Relaxed structures: Cmc21 Ca3Ti2O7(100) on F-43m ZnSe(110)

3 cells of Ca3Ti2O7(100) on 4 of ZnSe(110), with [011] along [1-10]; the film is strained by +4.2% and −1.8% in the plane and −0.8% along its normal. The learned potential PET-MAD placed the film on the substrate, for up to three pairs of terminations. DFT then relaxed up to 6 Å on each side of the interface, with the rest of the substrate held and the rest of the film rigid, and the same atoms of each slab alone.

The interface (36 Ca, 84 O, 40 Se, 24 Ti and 40 Zn atoms), relaxed in r2SCAN+rVV10:
224
Lattice="-7.9828 0 0 -3.9914 -11.2894 0 0 0 50.4" pbc="T T F"
Se -7.986 -6.933 6.505
Se -3.995 -6.933 6.505
Se -7.986 -1.288 6.505
Se -3.995 -1.288 6.505
Zn -9.983 -8.054 7.137
Zn -5.992 -8.054 7.137
Zn -5.992 -2.409 7.137
Zn -2 -2.409 7.137
Zn -7.982 -5.657 8.574
Zn -3.991 -5.657 8.574
Zn -7.982 -0.012 8.574
Zn -3.991 -0.012 8.574
Se -9.979 -9.882 8.675
Se -5.988 -9.882 8.675
Se -5.988 -4.237 8.675
Se -1.996 -4.237 8.675
Se -7.982 -7.038 10.63
Se -3.991 -7.038 10.63
Se -7.982 -1.393 10.63
Se -3.991 -1.393 10.63
Zn -9.977 -8.457 10.673
Zn -5.986 -8.457 10.673
Zn -5.986 -2.812 10.673
Zn -1.994 -2.812 10.673
Se -9.979 -9.878 12.643
Se -5.987 -9.878 12.643
Zn -7.983 -5.645 12.643
Zn -3.991 -5.645 12.643
Se -5.987 -4.234 12.643
Se -1.996 -4.234 12.643
Zn -3.991 0 12.643
Zn 0 0 12.643
Zn -9.979 -8.467 14.639
Zn -5.987 -8.467 14.639
Se -7.983 -7.056 14.639
Se -3.991 -7.056 14.639
Zn -5.987 -2.822 14.639
Zn -1.996 -2.822 14.639
Se -7.983 -1.411 14.639
Se -3.991 -1.411 14.639
Se -9.979 -9.878 16.634
Se -5.987 -9.878 16.634
Zn -7.983 -5.645 16.634
Zn -3.991 -5.645 16.634
Se -5.987 -4.234 16.634
Se -1.996 -4.234 16.634
Zn -3.991 0 16.634
Zn 0 0 16.634
Zn -9.979 -8.467 18.63
Zn -5.987 -8.467 18.63
Se -7.983 -7.056 18.63
Se -3.991 -7.056 18.63
Zn -5.987 -2.822 18.63
Zn -1.996 -2.822 18.63
Se -7.983 -1.411 18.63
Se -3.991 -1.411 18.63
Se -5.985 -4.383 20.513
Se -1.997 -4.349 20.528
Zn -7.987 -11.239 20.63
Zn -3.987 -11.228 20.611
Se -9.977 -9.819 20.622
Se -5.988 -9.82 20.634
Zn -7.988 -5.751 20.712
Zn -3.985 -5.767 20.734
Zn -6.014 -2.856 22.331
Zn -1.97 -2.702 22.264
Se -4.042 -1.492 22.516
Se -7.929 -1.423 22.53
Zn -9.977 -8.458 22.648
Zn -5.991 -8.497 22.72
Se -7.983 -7.044 22.847
Se -3.991 -7.032 22.907
Se -6.051 -10.341 24.308
Se -1.932 -3.917 24.327
Se -6.048 -4.081 24.438
Se -9.899 -10.061 24.459
Zn -3.942 -5.116 24.634
Zn -8.062 -5.338 24.687
Zn -7.923 -0.145 24.69
Zn -4.092 -0.405 24.75
O -4.196 -1.313 26.551
O -7.755 -0.779 26.627
O -8.183 -5.478 26.693
O -3.77 -5.049 26.678
Ca -6.242 -2.606 26.846
O -4.174 -8.713 26.904
O -7.575 -8.338 26.894
Ca -10.169 -6.72 26.866
Ca -6.11 -6.631 26.909
Ca -2.345 -2.822 26.889
Ca -6.113 -10.142 27.021
Ca -10.283 -10.316 27.149
O -8.326 -2.961 28.162
O -8.286 -10.468 28.348
O -6.022 -4.473 28.284
O -2.041 -0.784 28.347
O -9.961 -8.283 28.479
Ti -8.134 -4.885 28.546
Ti -8.058 -8.512 28.624
O -4.488 -6.703 28.589
Ti -4.2 -4.834 28.552
Ti -8.206 -1.059 28.585
Ti -4.141 -1.026 28.587
Ti -4.157 -8.573 28.72
O -3.703 -2.958 28.738
O -1.996 -5.147 28.807
O -5.998 -1.312 28.796
O -3.759 -10.505 28.964
O -5.994 -8.905 29.037
O -7.639 -6.684 29.038
Ca -9.947 -10.57 30.547
Ca -9.884 -6.859 30.524
O -4.37 -4.95 30.514
O -7.875 -4.44 30.478
Ca -2.018 -3.176 30.478
Ca -6.021 -3.072 30.49
O -8.374 -1.366 30.479
O -3.855 -0.771 30.479
Ca -6.02 -10.623 30.568
O -8.332 -8.867 30.582
O -3.739 -8.241 30.605
Ca -5.903 -6.842 30.579
O -11.683 -10.476 32.123
O -5.994 -8.872 32.147
O -7.691 -6.713 32.123
O -2.003 -5.109 32.147
O -3.7 -2.95 32.123
O -5.994 -1.345 32.147
Ti -4.157 -8.609 32.426
Ti -8.148 -4.846 32.426
Ti -4.157 -1.083 32.426
Ti -8.147 -8.568 32.46
Ti -4.155 -4.805 32.46
Ti -8.147 -1.042 32.46
O -8.316 -10.472 32.718
O -9.986 -8.293 32.675
O -4.324 -6.709 32.718
O -5.995 -4.53 32.675
O -8.316 -2.946 32.718
O -2.003 -0.766 32.675
Ca -10.253 -10.367 34.117
Ca -6.195 -10.273 34.145
Ca -6.262 -6.603 34.117
Ca -10.187 -6.51 34.145
Ca -2.27 -2.84 34.117
Ca -6.195 -2.747 34.145
O -4.232 -8.941 34.321
O -7.674 -8.406 34.336
O -8.224 -5.178 34.321
O -3.682 -4.643 34.336
O -4.232 -1.415 34.321
O -7.674 -0.88 34.336
O -6.229 -10.821 36.346
O -9.667 -10.288 36.331
O -10.221 -7.058 36.346
O -5.676 -6.524 36.331
O -6.229 -3.294 36.346
O -1.685 -2.761 36.331
Ca -8.257 -8.485 36.55
Ca -4.2 -8.392 36.522
Ca -4.266 -4.722 36.55
Ca -8.192 -4.628 36.522
Ca -8.257 -0.959 36.55
Ca -4.2 -0.865 36.522
O -6.321 -8.591 37.95
O -2.329 -4.827 37.95
O -6.321 -1.064 37.95
O -3.998 -10.173 37.989
O -7.99 -6.41 37.989
O -3.998 -2.647 37.989
Ti -6.154 -10.492 38.24
Ti -10.145 -10.45 38.206
Ti -10.145 -6.729 38.24
Ti -6.154 -6.687 38.206
Ti -6.154 -2.966 38.24
Ti -2.162 -2.924 38.206
O -7.987 -10.757 38.523
O -9.683 -8.595 38.543
O -3.996 -6.994 38.523
O -5.691 -4.832 38.543
O -7.987 -3.231 38.523
O -1.7 -1.069 38.543
O -10.361 -10.707 40.135
O -5.831 -10.118 40.131
Ca -7.937 -8.749 40.117
Ca -3.995 -8.734 40.12
O -6.369 -6.944 40.135
O -9.822 -6.355 40.131
Ca -7.987 -4.971 40.12
Ca -3.945 -4.986 40.117
O -2.378 -3.18 40.135
O -5.831 -2.591 40.131
Ca -7.937 -1.222 40.117
Ca -3.995 -1.208 40.12
O -9.63 -8.602 41.737
O -5.638 -4.839 41.737
O -1.647 -1.076 41.737
O -7.98 -10.799 41.775
O -3.989 -7.036 41.775
O -7.98 -3.272 41.775
Ti -6.149 -10.479 42.06
Ti -10.159 -10.437 42.086
Ti -10.14 -6.716 42.06
Ti -6.168 -6.674 42.086
Ti -6.149 -2.953 42.06
Ti -2.176 -2.91 42.086
O -4.008 -10.136 42.312
O -6.358 -8.591 42.337
O -7.999 -6.373 42.312
O -2.367 -4.827 42.337
O -4.008 -2.609 42.312
O -6.358 -1.064 42.337
Ca -8.322 -8.502 43.652
Ca -4.201 -8.318 43.712
Ca -4.331 -4.739 43.652
Ca -8.193 -4.555 43.712
Ca -8.322 -0.975 43.652
Ca -4.201 -0.791 43.712
O -6.203 -10.847 43.903
O -9.647 -10.308 43.907
O -10.194 -7.084 43.903
O -5.656 -6.545 43.907
O -6.203 -3.321 43.903
O -1.664 -2.781 43.907

The strained slab of Cmc21 Ca3Ti2O7(100) alone (36 Ca, 84 O and 24 Ti atoms), relaxed in r2SCAN+rVV10:
144
Lattice="-7.9828 0 0 -3.9914 -11.2894 0 0 0 30.24" pbc="T T F"
O -4.214 -8.975 6.55
O -7.643 -8.428 6.546
O -8.206 -5.212 6.55
O -3.652 -4.665 6.546
O -4.214 -1.449 6.55
O -7.643 -0.902 6.546
Ca -6.191 -10.198 6.738
Ca -10.183 -6.435 6.738
Ca -6.191 -2.672 6.738
Ca -10.323 -10.375 6.798
Ca -6.332 -6.612 6.798
Ca -2.34 -2.849 6.798
O -8.373 -10.473 8.115
O -9.999 -8.245 8.137
O -4.381 -6.71 8.115
O -6.008 -4.482 8.137
O -8.373 -2.947 8.114
O -2.016 -0.719 8.138
Ti -8.163 -8.557 8.366
Ti -4.153 -8.596 8.393
Ti -8.144 -4.833 8.392
Ti -4.171 -4.794 8.366
Ti -4.153 -1.069 8.392
Ti -8.163 -1.031 8.366
O -11.624 -10.486 8.719
O -5.983 -8.925 8.687
O -7.633 -6.723 8.719
O -1.992 -5.162 8.687
O -3.641 -2.96 8.719
O -5.984 -1.399 8.687
Ca -9.927 -10.643 10.334
Ca -5.976 -10.628 10.334
O -8.366 -8.829 10.312
O -3.831 -8.238 10.317
Ca -9.967 -6.865 10.334
Ca -5.936 -6.88 10.334
O -4.375 -5.066 10.312
O -7.822 -4.474 10.317
Ca -5.976 -3.102 10.334
Ca -1.944 -3.117 10.334
O -8.366 -1.302 10.312
O -3.831 -0.711 10.317
O -11.681 -10.48 11.909
O -5.993 -8.876 11.933
O -7.69 -6.717 11.909
O -2.001 -5.113 11.933
O -3.698 -2.954 11.909
O -5.993 -1.349 11.933
Ti -8.145 -8.572 12.247
Ti -4.155 -8.613 12.213
Ti -8.147 -4.85 12.213
Ti -4.154 -4.809 12.247
Ti -4.155 -1.087 12.213
Ti -8.145 -1.046 12.247
O -8.314 -10.476 12.505
O -9.985 -8.297 12.462
O -4.323 -6.713 12.505
O -5.993 -4.534 12.462
O -8.314 -2.95 12.505
O -2.002 -0.77 12.462
Ca -10.251 -10.37 13.903
Ca -6.194 -10.277 13.932
Ca -6.26 -6.607 13.903
Ca -10.185 -6.514 13.932
Ca -6.194 -2.751 13.932
Ca -2.269 -2.844 13.903
O -4.231 -8.945 14.107
O -7.672 -8.41 14.122
O -8.222 -5.182 14.107
O -3.681 -4.647 14.122
O -4.231 -1.419 14.107
O -7.672 -0.884 14.122
O -6.228 -10.825 16.132
O -9.666 -10.292 16.118
O -10.219 -7.062 16.132
O -5.674 -6.529 16.118
O -6.228 -3.298 16.132
O -1.683 -2.765 16.118
Ca -8.256 -8.489 16.336
Ca -4.199 -8.396 16.308
Ca -4.264 -4.726 16.336
Ca -8.19 -4.632 16.308
Ca -8.256 -0.963 16.336
Ca -4.199 -0.869 16.308
O -6.319 -8.595 17.736
O -2.328 -4.831 17.736
O -6.319 -1.068 17.736
O -3.997 -10.177 17.776
O -7.988 -6.414 17.776
O -3.997 -2.651 17.776
Ti -10.144 -10.454 17.992
Ti -6.152 -10.496 18.027
Ti -10.143 -6.733 18.027
Ti -6.152 -6.691 17.992
Ti -6.152 -2.97 18.027
Ti -2.161 -2.928 17.992
O -7.986 -10.761 18.309
O -9.681 -8.599 18.329
O -3.994 -6.998 18.309
O -5.69 -4.836 18.329
O -7.986 -3.235 18.309
O -1.698 -1.073 18.329
O -10.359 -10.711 19.921
O -5.829 -10.122 19.917
Ca -7.935 -8.753 19.904
Ca -3.994 -8.738 19.906
O -6.368 -6.948 19.921
O -9.821 -6.359 19.917
Ca -7.985 -4.975 19.906
Ca -3.944 -4.99 19.904
O -2.376 -3.184 19.921
O -5.829 -2.595 19.917
Ca -7.935 -1.226 19.904
Ca -3.994 -1.212 19.906
O -9.628 -8.606 21.523
O -5.637 -4.843 21.523
O -1.645 -1.08 21.523
O -7.978 -10.803 21.561
O -3.987 -7.04 21.561
O -7.978 -3.276 21.561
Ti -6.147 -10.483 21.847
Ti -10.138 -6.72 21.847
Ti -6.147 -2.957 21.847
Ti -10.158 -10.441 21.873
Ti -6.166 -6.678 21.873
Ti -2.175 -2.914 21.873
O -4.006 -10.14 22.099
O -6.356 -8.595 22.123
O -7.997 -6.377 22.099
O -2.365 -4.831 22.123
O -4.006 -2.613 22.099
O -6.356 -1.068 22.123
Ca -8.32 -8.506 23.439
Ca -4.329 -4.742 23.439
Ca -8.32 -0.979 23.439
Ca -4.199 -8.322 23.498
Ca -8.191 -4.559 23.498
Ca -4.2 -0.795 23.498
O -6.201 -10.851 23.689
O -9.645 -10.312 23.693
O -10.193 -7.088 23.689
O -5.654 -6.548 23.693
O -6.201 -3.325 23.689
O -1.662 -2.785 23.693
